Relaxed structures: I4/mcm Hf2Si(001) on Fm-3m NaI(100)

1 cell of Hf2Si(001) on 2 of NaI(100), with [010] along [001]; the film is strained by −2.4% and −2.4% in the plane and +1.6% along its normal. The learned potential PET-MAD placed the film on the substrate, for up to three pairs of terminations. DFT then relaxed up to 6 Å on each side of the interface, with the rest of the substrate held and the rest of the film rigid, and the same atoms of each slab alone.

The interface (20 Hf, 12 I, 12 Na and 10 Si atoms), relaxed in r2SCAN+rVV10:
54
Lattice="4.512 4.512 0 -4.512 4.512 0 0 0 44.8" pbc="T T F"
I -4.506 4.511 7.04
I 0.006 4.511 7.04
Na -2.249 2.256 7.214
Na -2.249 6.768 7.214
I -2.253 2.257 10.316
Na -4.5 4.517 10.25
Na 0.012 4.517 10.25
I -2.253 6.769 10.316
I 0 0 13.473
Na -2.256 2.256 13.473
Na 2.256 2.256 13.473
I 0 4.512 13.473
Na 0 0 16.664
I -2.256 2.256 16.664
I 2.256 2.256 16.664
Na 0 4.512 16.664
Na 2.215 2.26 19.797
Na -2.17 2.269 19.863
I 0.011 4.579 19.885
I 0.005 8.972 19.885
I 1.964 2.269 22.85
Na 0.064 4.939 23.126
Na 0.001 8.67 23.125
I -1.856 2.331 23.692
Hf -2.103 6.842 25.957
Hf -0.618 0.853 26.177
Hf -0.616 3.8 26.183
Hf 0.758 6.839 26.151
Si -2.878 4.607 27.351
Si 1.635 4.563 27.352
Hf -2.042 2.329 28.633
Hf 0.811 2.33 28.677
Hf -0.616 5.419 28.68
Hf -0.616 8.264 28.681
Si -2.872 4.585 29.999
Si 1.641 4.586 29.999
Hf -0.611 0.919 31.312
Hf -0.612 3.742 31.313
Hf -2.022 6.841 31.313
Hf 0.801 6.841 31.312
Si -2.867 4.585 32.623
Si 1.645 4.586 32.621
Hf -0.613 5.43 33.949
Hf -2.024 2.33 33.951
Hf 0.799 2.331 33.95
Hf -0.612 8.253 33.953
Si -2.868 4.586 35.258
Si 1.642 4.586 35.258
Hf -0.613 0.82 36.59
Hf -0.614 3.839 36.59
Hf -2.12 6.843 36.586
Hf 0.895 6.843 36.592
Si -2.866 4.588 37.766
Si 1.643 4.587 37.767

The strained slab of I4/mcm Hf2Si(001) alone (20 Hf and 10 Si atoms), relaxed in r2SCAN+rVV10:
30
Lattice="4.512 4.512 0 -4.512 4.512 0 0 0 25.6" pbc="T T F"
Hf -0.605 0.878 6.958
Hf -0.605 3.811 6.958
Hf -2.072 6.856 6.959
Hf 0.861 6.856 6.96
Si -2.861 4.601 8.21
Si 1.651 4.6 8.21
Hf -2.027 2.344 9.528
Hf 0.816 2.344 9.528
Hf -0.605 5.434 9.528
Hf -0.605 8.278 9.528
Si -2.862 4.601 10.858
Si 1.651 4.6 10.859
Hf -0.605 0.934 12.169
Hf -0.606 3.757 12.169
Hf -2.016 6.856 12.169
Hf 0.807 6.856 12.169
Si -2.862 4.6 13.479
Si 1.65 4.601 13.477
Hf -2.018 2.344 14.808
Hf 0.805 2.345 14.806
Hf -0.607 5.445 14.805
Hf -0.606 8.268 14.809
Si -2.862 4.601 16.114
Si 1.648 4.601 16.115
Hf -0.607 0.835 17.447
Hf -0.608 3.854 17.446
Hf -2.114 6.858 17.443
Hf 0.9 6.858 17.448
Si -2.86 4.603 18.622
Si 1.649 4.602 18.623

The interface (20 Hf, 12 I, 12 Na and 10 Si atoms), relaxed in r2SCAN+rVV10:
54
Lattice="4.512 4.512 0 -4.512 4.512 0 0 0 44.8" pbc="T T F"
I -4.506 4.511 6.601
I 0.006 4.511 6.601
Na -2.249 2.256 6.774
Na -2.249 6.768 6.774
Na -4.5 4.517 9.811
Na 0.012 4.517 9.811
I -2.253 2.257 9.877
I -2.253 6.769 9.877
I 0 0 13.034
Na -2.256 2.256 13.034
Na 2.256 2.256 13.034
I 0 4.512 13.034
Na 0 0 16.224
I -2.256 2.256 16.224
I 2.256 2.256 16.224
Na 0 4.512 16.224
Na 2.227 2.299 19.329
Na 2.242 6.756 19.281
I -4.506 4.516 19.495
I -0.048 4.528 19.506
I 2.236 6.684 22.278
Na -0.302 4.683 23.098
Na -4.351 4.552 23.235
I 2.108 2.804 24.176
Si -2.295 3.09 25.391
Hf -0.033 3.899 26.612
Hf 2.974 5.336 26.622
Hf -3.119 5.393 26.59
Hf -0.111 6.844 26.578
Si -2.333 3.122 27.834
Si 2.184 3.108 27.933
Hf 1.342 5.386 29.15
Hf -0.088 2.276 29.152
Hf -1.489 5.36 29.153
Hf -0.062 8.466 29.151
Si -2.33 3.117 30.516
Si 2.18 3.116 30.483
Hf -0.074 3.961 31.791
Hf -3.175 5.372 31.791
Hf 3.026 5.371 31.792
Hf -0.076 6.785 31.791
Si -2.329 3.116 33.087
Si 2.182 3.116 33.118
Hf -0.078 2.274 34.434
Hf -1.488 5.369 34.433
Hf 1.338 5.377 34.433
Hf -0.072 8.472 34.43
Si -2.333 3.116 35.731
Si 2.181 3.117 35.706
Hf -0.062 3.876 37.005
Hf -3.091 5.388 37.005
Hf 2.945 5.36 37.002
Hf -0.094 6.868 37.003
Si -2.334 3.118 38.227

The strained slab of I4/mcm Hf2Si(001) alone (20 Hf and 10 Si atoms), relaxed in r2SCAN+rVV10:
30
Lattice="4.512 4.512 0 -4.512 4.512 0 0 0 25.92" pbc="T T F"
Si -2.342 3.142 6.534
Hf -0.054 3.93 7.762
Hf -3.13 5.43 7.762
Hf 2.958 5.366 7.762
Hf -0.118 6.866 7.762
Si -2.342 3.142 8.995
Si 2.17 3.142 9.025
Hf -0.092 2.306 10.308
Hf -1.505 5.392 10.308
Hf 1.334 5.404 10.308
Hf -0.08 8.491 10.308
Si 2.17 3.142 11.64
Si -2.342 3.142 11.667
Hf -0.085 3.987 12.958
Hf -3.186 5.398 12.958
Hf 3.015 5.397 12.959
Hf -0.087 6.811 12.958
Si -2.341 3.142 14.254
Si 2.17 3.142 14.285
Hf -0.089 2.299 15.601
Hf -1.499 5.395 15.6
Hf 1.326 5.402 15.6
Hf -0.084 8.498 15.597
Si -2.344 3.142 16.898
Si 2.17 3.143 16.873
Hf -0.074 3.902 18.172
Hf -3.102 5.414 18.172
Hf 2.934 5.386 18.169
Hf -0.106 6.894 18.17
Si -2.345 3.144 19.394

The interface (20 Hf, 12 I, 12 Na and 10 Si atoms), relaxed in r2SCAN+rVV10:
54
Lattice="4.512 4.512 0 -4.512 4.512 0 0 0 44.8" pbc="T T F"
I -4.506 4.511 7.146
I 0.006 4.511 7.146
Na -2.249 2.256 7.319
Na -2.249 6.768 7.319
I -2.253 2.257 10.422
Na -4.5 4.517 10.356
Na 0.012 4.517 10.356
I -2.253 6.769 10.422
I 0 0 13.579
Na -2.256 2.256 13.579
Na 2.256 2.256 13.579
I 0 4.512 13.579
Na 0 0 16.769
I -2.256 2.256 16.769
I 2.256 2.256 16.769
Na 0 4.512 16.769
I -0.014 4.52 19.915
I 4.496 4.519 19.915
Na 2.24 2.262 19.986
Na 2.241 6.777 19.986
Na -0.028 4.525 22.999
Na 4.478 4.52 22.999
I 2.222 2.267 23.202
I 2.227 6.785 23.201
Si -0.047 0.053 26.114
Si -0.045 4.566 26.114
Hf -0.83 2.31 27.262
Hf 2.21 3.781 27.265
Hf -2.302 5.35 27.262
Hf 0.739 6.822 27.265
Si -0.046 0.054 28.557
Si -0.047 4.565 28.557
Hf 0.791 2.309 29.866
Hf -2.302 3.728 29.865
Hf 2.21 5.403 29.865
Hf -0.884 6.822 29.865
Si -0.046 0.053 31.215
Si -0.047 4.566 31.214
Hf -0.89 2.309 32.497
Hf 2.208 3.722 32.497
Hf -2.302 5.411 32.497
Hf 0.798 6.821 32.498
Si -0.045 0.053 33.812
Si -0.046 4.565 33.814
Hf 0.79 2.309 35.136
Hf -2.303 3.728 35.135
Hf 2.208 5.403 35.133
Hf -0.885 6.823 35.135
Si -0.048 0.052 36.402
Si -0.047 4.566 36.4
Hf -0.826 2.311 37.682
Hf 2.208 3.79 37.683
Hf -2.304 5.342 37.684
Hf 0.73 6.819 37.682

The strained slab of I4/mcm Hf2Si(001) alone (20 Hf and 10 Si atoms), relaxed in r2SCAN+rVV10:
30
Lattice="4.512 4.512 0 -4.512 4.512 0 0 0 25.6" pbc="T T F"
Si -0.051 0.056 7.011
Si -0.051 4.568 7.011
Hf -0.825 2.312 8.198
Hf 2.205 3.793 8.198
Hf -2.307 5.342 8.198
Hf 0.724 6.824 8.198
Si -0.051 0.056 9.485
Si -0.051 4.568 9.485
Hf 0.789 2.312 10.797
Hf -2.307 3.728 10.797
Hf 2.205 5.407 10.797
Hf -0.891 6.824 10.797
Si -0.051 0.056 12.146
Si -0.051 4.568 12.146
Hf -0.895 2.312 13.428
Hf 2.204 3.725 13.428
Hf -2.307 5.413 13.428
Hf 0.794 6.823 13.429
Si -0.05 0.056 14.743
Si -0.051 4.567 14.745
Hf 0.785 2.311 16.067
Hf -2.307 3.731 16.066
Hf 2.204 5.405 16.065
Hf -0.889 6.826 16.066
Si -0.053 0.054 17.333
Si -0.052 4.568 17.331
Hf -0.83 2.313 18.613
Hf 2.204 3.792 18.614
Hf -2.308 5.344 18.616
Hf 0.726 6.822 18.613
